Relaxed surfaces of BeGaBO4 (R-3)

Miller indices refer to the conventional cell with roughly a = 12.5 Å, c = 8.3 Å. A slab's termination, or an adsorbate's site, needn't be the most stable one. Unless it was free, the lattice is the bulk crystal's, which may come from another functional.

A (11-20) slab (12 B, 12 Be, 12 Ga and 48 O atoms), relaxed in r2SCAN:
84
Lattice="7.7072 0 0 3.0536 7.8282 0 0 0 25.3927" pbc="T T F"
O 7.066 1.191 7.114
O 8.252 3.689 7.067
O 6.76 6.963 7.201
Be 8.246 2.197 7.299
B 9.276 4.456 7.429
O 4.012 1.928 7.505
O 9.046 5.82 7.542
O 2.82 3.991 7.814
O 5.553 4.308 7.845
O 3.988 6.586 7.906
Ga 10.064 7.323 7.893
O 1.8 1.729 8.01
Ga 5.466 7.79 8.008
Ga 5.638 1.861 8.127
Be 7.587 6.154 8.074
B 3.01 2.552 8.236
Be 4.158 4.974 8.207
B 6.445 4.177 8.827
O 5.705 0.159 9.097
O 6.634 2.899 9.349
O 7.142 5.238 9.442
O 3.344 2.568 9.77
O 4.087 4.881 9.842
O 5.572 7.794 9.89
B 3.796 3.697 10.605
Be 2.878 1.28 10.735
Ga 5.008 6.248 10.67
Ga 5.459 0.064 10.927
Be 6.582 2.781 10.955
B 7.601 5.204 11.088
O 8.737 6.069 11.197
O 5.024 3.293 11.343
O 6.706 1.289 11.467
O 7.875 3.823 11.478
O 1.679 1.895 11.589
O 2.689 4.083 11.68
O 6.419 5.735 11.747
O 3.564 6.736 11.694
O 3.991 0.689 11.841
Be 2.37 5.706 12.04
B 1.515 3.246 12.073
Ga 0.515 0.648 12.242
Ga 4.865 3.266 13.151
B 3.866 0.668 13.32
Be 6.064 6.036 13.353
O 1.389 3.225 13.552
O 9.722 6.007 13.646
O 4.87 5.006 13.699
O 5.745 7.659 13.713
O 3.701 2.019 13.803
O 5.213 0.091 13.915
O 6.382 2.625 13.926
O 0.357 0.621 14.05
O 7.404 5.673 14.195
B 8.54 6.538 14.305
Be 6.505 1.133 14.437
Ga 7.629 3.85 14.466
Be 2.502 2.634 14.658
Ga 3.426 5.494 14.723
B 1.584 0.217 14.788
O 2.862 3.948 15.503
O 2.036 1.346 15.622
O 4.347 6.861 15.551
O 6.453 1.015 16.043
O 8.999 6.504 15.951
O 7.382 3.755 16.295
B 9.697 7.566 16.565
B 2.371 1.362 17.157
Be 4.276 6.768 17.186
Ga 7.45 2.053 17.266
Be 8.554 5.589 17.319
O 3.58 2.185 17.383
Ga 2.968 3.952 17.385
Ga 6.077 4.42 17.499
O 4.446 5.156 17.487
O 10.589 7.434 17.548
O 5.614 7.751 17.578
O 1.368 1.986 17.888
O 7.096 5.923 17.851
B 6.866 7.287 17.964
Be 4.842 1.717 18.093
O 9.382 4.779 18.191
O 4.836 0.225 18.326
O 6.022 2.723 18.278

A (10-11) slab (12 B, 12 Be, 12 Ga and 48 O atoms), relaxed in r2SCAN:
84
Lattice="7.7072 0 0 -2.3268 7.3476 0 0 0 26.8303" pbc="T T F"
O 4.645 0.134 7.025
B 3.758 0.992 7.52
O 3.988 2.363 7.638
Be 3.185 3.729 7.693
O 1.75 4.335 7.69
O 0.274 0.344 7.934
O 4.114 4.977 7.947
B -0.871 7.05 7.973
O -0.777 5.688 8.106
Ga 2.556 6 8.06
O 2.614 0.5 8.177
O -0.565 2.792 8.19
Be 0.327 4.113 8.419
B -0.118 1.538 8.783
Ga 5.254 2.442 9.18
Ga 5.403 5.404 9.183
O 6.391 1.086 9.534
O 1.042 1.785 9.675
Be 2.395 1.018 9.824
O 2.547 6.46 9.847
O 0.518 4.431 10.032
O 3.689 1.848 10.23
O 5.46 3.913 10.229
Be 3.731 7.293 10.594
O 5.118 6.49 10.652
O -0.267 7.074 10.748
Ga 1.138 5.91 10.867
Ga 0.73 2.928 11.045
B -1.492 6.752 11.546
Be 5.934 3.929 11.777
Ga 3.636 2.346 11.99
O -0.79 2.564 11.952
O 5.748 0.449 12.204
O 2.079 3.311 12.199
O -1.182 5.428 12.324
O 0.56 0.551 12.451
O 1.921 5.922 12.522
B 6.882 1.275 12.689
O 4.719 3.621 12.732
O 3.434 0.796 12.957
B 2.261 7.213 13.071
Be 1.919 4.511 13.267
Be 1.861 0.652 13.563
B -0.807 5.297 13.759
O 0.347 4.366 13.873
O 6.769 1.541 14.098
B 4.606 3.888 14.141
O -0.467 6.588 14.309
O 3.221 4.612 14.38
O 2.636 7.082 14.507
O 1.702 1.852 14.632
O 5.74 4.714 14.626
Ga 0.145 2.816 14.84
O 4.57 2.599 14.879
Be 5.554 1.234 15.054
B 2.945 5.758 15.284
Ga 3.051 2.235 15.785
Ga 0.315 6.6 15.963
O 1.721 5.436 16.082
Be 5.429 5.217 16.236
O 4.043 6.02 16.178
O 6.028 1.249 16.602
O 0.091 3.315 16.601
O 3.263 0.732 16.798
Be 1.385 4.144 17.006
O -1.094 6.05 16.983
O 2.739 3.378 17.155
O 5.097 4.077 17.297
Ga 3.758 7.106 17.648
Ga 6.234 2.721 17.65
B 3.899 3.625 18.047
Be 3.453 1.049 18.411
O 4.346 2.37 18.641
O 1.166 4.662 18.653
O 2.231 6.822 18.724
Ga -1.102 6.51 18.77
O 7.373 0.185 18.883
O 3.506 4.819 18.897
B 2.324 5.461 18.857
O 2.03 0.828 19.14
Be 0.596 1.434 19.137
O -0.208 2.8 19.193
B 0.022 4.171 19.311
O -0.865 5.029 19.805

A (21-31) slab (18 B, 18 Be, 18 Ga and 72 O atoms), relaxed in r2SCAN:
126
Lattice="7.7072 0 0 -0.7269 13.2872 0 0 0 24.847" pbc="T T F"
O 6.799 8.635 6.833
O 5.089 0.07 7.175
B 6.667 7.375 7.241
O 4.209 4.089 7.437
O 1.921 8.751 7.381
O 5.497 6.751 7.483
Be 4.852 1.437 7.639
O 0.153 6.628 7.604
Be 1.597 7.3 7.602
O 5.975 2.547 7.684
O 1.069 1.827 7.859
B 5.399 3.783 7.98
Be 6.581 9.439 8.046
O 2.645 6.321 8.21
B 2.682 9.516 8.162
O 2.663 10.882 8.284
O 5.943 10.75 8.542
Ga 4.945 12.307 8.482
Ga 2.862 4.522 8.603
Ga 2.273 0.853 8.668
Ga 4.234 7.173 8.681
Ga 7.251 1.723 8.804
O 3.816 1.778 8.79
O 6.045 4.52 8.977
O 3.601 8.875 9.04
Ga -0.086 5.484 9.06
O 1.247 12.508 9.318
O 6.348 13.26 9.342
O 1.218 4.204 9.369
B 2.428 11.634 9.513
O 6.62 8.843 9.56
O 3.617 12.468 9.819
B 6.188 10.198 9.904
O 3.812 3.831 10.096
B 3.824 2.409 10.16
O 4.719 6.289 10.237
Be -0.153 12.558 10.153
Be 5.093 4.74 10.346
O 7.272 2.547 10.493
Be 3.529 9.542 10.521
O -0.065 6.461 10.63
O 2.159 10.675 10.639
O -0.4 10.981 10.597
O 2.383 1.973 10.67
Be 1.083 3.144 10.651
O 4.985 10.234 10.702
O 4.947 1.854 10.906
Be 7.167 8.063 10.866
Be 4.684 0.148 11.117
B 0.787 10.401 11.317
O 0.66 8.962 11.402
O 0.946 0.241 11.485
B 6.163 2.625 11.473
O 3.358 8.401 11.594
O 5.82 4.083 11.701
B 2.147 1.015 11.801
Ga 4.63 7.147 11.852
O 3.299 0.165 11.952
O 5.121 12.77 12.024
O 1.165 3.795 12.098
Ga 0.407 5.471 12.14
O 6.149 8.077 12.19
Ga 5.157 10.982 12.336
Ga 1.824 8.126 12.511
Ga 7.301 0.349 12.707
O 6.542 2.026 12.749
O 0.832 11.031 12.657
O 1.859 6.338 12.822
O 4.408 5.656 12.895
B 5.56 4.805 13.046
Ga 2.35 11.961 12.995
O 1.887 1.737 13.146
O 3.622 10.706 13.252
B 1.544 3.195 13.374
O 6.761 5.579 13.362
O 6.32 10.145 13.445
B 6.193 8.707 13.53
Be 3.023 5.672 13.73
O 2.76 3.967 13.941
Be -0.186 11.045 13.981
O 1.995 8.874 14.145
Be 6.624 2.676 14.196
O 5.324 3.848 14.177
O 4.821 8.433 14.208
O -0.662 12.646 14.217
O -0.327 8.126 14.25
Be 3.452 9.565 14.326
O 0.436 3.274 14.353
Be 2.614 1.08 14.5
O 2.261 12.819 14.61
B 3.883 3.411 14.687
Be 7.133 6.55 14.694
O 3.895 1.99 14.751
B 0.792 8.91 14.943
O 3.363 6.639 15.028
B 4.553 7.474 15.334
O 0.361 10.265 15.287
O 6.49 1.617 15.478
O 0.633 5.848 15.505
O 5.733 6.6 15.528
Ga 0.086 0.336 15.787
O 3.379 10.233 15.807
O 1.662 1.3 15.87
Ga 0.456 4.097 16.042
O 3.892 4.042 16.057
Ga 4.845 1.298 16.244
Ga 5.434 4.968 16.179
Ga 2.747 11.935 16.166
O 1.038 8.357 16.305
Ga 2.035 6.8 16.365
O 4.318 8.226 16.563
O 4.335 12.787 16.637
B 4.299 9.591 16.685
Be 0.399 9.668 16.801
B 2.308 2.037 16.867
O 6.639 3.993 16.988
O 1.732 3.273 17.163
Be 2.856 4.383 17.208
Be 5.384 11.807 17.245
O 6.827 12.48 17.243
O 3.499 1.732 17.41
O 1.483 12.357 17.364
O 5.06 10.356 17.466
B 0.314 11.733 17.606
O 2.618 5.75 17.672
O 0.182 10.472 18.014

A (0001) slab (24 B, 24 Be, 24 Ga and 96 O atoms), relaxed in r2SCAN:
168
Lattice="12.4366 0 0 6.2183 10.7704 0 0 0 24.2948" pbc="T T F"
O 4.349 0.269 6.914
O 12.38 2.214 6.912
O 10.03 3.632 6.914
O 4.277 6.87 6.914
O 16.766 9.615 6.912
O 8.164 9.713 6.912
O 7.35 2.221 7.238
O 4.467 3.294 7.238
O 6.838 5.255 7.238
Be 2.731 0.142 7.262
Ga 5.485 1.787 7.288
Be 10.949 2.294 7.262
Ga 8.146 3.857 7.288
Ga 5.023 5.126 7.288
Be 4.975 8.335 7.262
O 14.703 5.803 7.413
O 10.11 5.906 7.413
O 12.496 9.832 7.413
B 10.74 4.677 7.566
B 15.453 6.963 7.566
B 11.117 9.901 7.566
Ga 13.413 2.393 8.319
Ga 7.803 8.729 8.319
Ga 16.095 10.419 8.319
O 2.345 1.11 8.436
O 10.303 1.476 8.436
O 11.736 4.467 8.441
O 15.136 7.931 8.441
O 6.007 8.185 8.436
O 10.437 9.143 8.441
O 8.066 0.011 8.61
O 2.195 3.78 8.61
B 14.454 5.139 8.584
B 9.66 6.454 8.584
O 8.394 6.979 8.61
B 13.196 9.948 8.584
Be 7.537 1.572 8.825
Be 3.811 3.457 8.825
Be 7.306 5.742 8.825
O 5.959 1.403 9.036
O 8.242 4.46 9.036
O 4.453 4.908 9.036
O 14.27 5.863 9.751
O 10.379 6.251 9.751
O 12.661 9.427 9.751
Be 11.204 4.829 9.923
Be 15.089 7.288 9.923
Be 11.017 9.423 9.923
Ga 2.534 0.283 10.07
Ga 10.925 2.053 10.07
O 12.752 2.183 10.071
Ga 5.196 8.435 10.07
O 7.951 9.405 10.071
O 16.606 9.952 10.071
B 5.182 1.381 10.239
O 8.027 2.391 10.204
O 4.276 2.623 10.204
B 8.649 3.797 10.239
B 4.824 5.592 10.239
O 6.352 5.756 10.204
O 4.356 0.186 10.256
O 10.098 3.679 10.256
O 4.201 6.905 10.256
O 12.118 4.937 11.273
O 14.539 8.026 11.273
O 10.653 8.578 11.273
O 8.343 0.301 11.365
O 6.1 1.31 11.422
B 7.629 1.607 11.409
O 2.307 3.395 11.365
B 3.795 3.36 11.409
O 8.252 4.627 11.422
O 4.303 4.833 11.422
Ga 13.942 5.016 11.368
B 7.23 5.804 11.409
Ga 9.81 6.958 11.368
O 8.005 7.075 11.365
Ga 13.558 9.566 11.368
Be 13.554 2.21 11.489
Be 7.573 8.698 11.489
Be 16.183 10.633 11.489
O 1.942 0.876 11.695
O 10.707 1.244 11.695
O 6.006 8.65 11.695
O 7.948 2.346 12.599
O 4.276 2.714 12.599
O 6.431 5.71 12.599
Be 5.101 1.38 12.806
Be 8.69 3.728 12.806
Be 4.863 5.662 12.806
B 2.423 0.23 12.886
O 3.911 0.195 12.93
B 11.026 1.983 12.886
O 12.555 2.28 12.873
O 10.312 3.289 12.93
Ga 11.315 4.794 12.927
O 4.432 7.286 12.93
Ga 15.064 7.402 12.927
B 5.206 8.557 12.886
Ga 10.931 9.344 12.927
O 8.133 9.528 12.873
O 16.621 9.733 12.873
O 14.22 5.783 13.022
O 10.334 6.335 13.022
O 12.755 9.424 13.022
O 14.299 3.404 14.039
O 8.235 7.455 14.039
O 14.776 10.681 14.039
O 1.943 0.967 14.09
O 10.628 1.199 14.09
B 13.473 2.209 14.056
O 6.085 8.604 14.09
B 7.613 8.769 14.056
B 16.224 10.563 14.056
O 5.903 1.407 14.224
Ga 7.73 1.537 14.225
Ga 3.684 3.307 14.225
O 8.267 4.408 14.224
O 4.485 4.955 14.224
Ga 7.24 5.926 14.225
Be 13.856 4.937 14.372
Be 9.784 7.072 14.372
Be 13.669 9.531 14.372
O 12.212 4.934 14.544
O 14.494 8.109 14.544
O 10.603 8.498 14.544
O 12.695 2.187 15.259
O 7.983 9.453 15.259
O 16.631 9.901 15.259
Be 2.407 0.133 15.47
Be 11.117 2.018 15.47
Be 5.13 8.619 15.47
O 10.589 3.579 15.685
B 11.677 4.413 15.71
O 16.479 7.381 15.685
B 15.213 7.906 15.71
B 10.42 9.222 15.71
O 10.241 10.581 15.685
O 8.352 2.114 15.859
O 3.873 2.481 15.859
O 14.436 5.217 15.854
O 6.43 6.176 15.859
O 9.737 6.43 15.854
O 13.137 9.894 15.854
Ga 5.242 1.197 15.976
Ga 8.779 3.941 15.976
Ga 4.634 5.632 15.976
B 13.756 4.46 16.729
B 9.421 7.398 16.729
B 14.133 9.683 16.729
O 12.377 4.529 16.882
O 14.763 8.454 16.882
O 10.17 8.558 16.882
Be 7.706 1.296 17.032
Ga 13.169 1.803 17.007
Be 3.487 3.449 17.032
Be 7.461 6.026 17.032
Ga 7.414 9.234 17.007
Ga 16.727 10.503 17.007
O 1.752 0.296 17.057
O 11.305 1.369 17.057
O 5.599 9.106 17.057
O 6.275 1.377 17.383
O 14.306 3.321 17.38
O 4.273 4.648 17.383
O 8.107 4.746 17.383
O 8.16 7.491 17.38
O 14.844 10.729 17.38
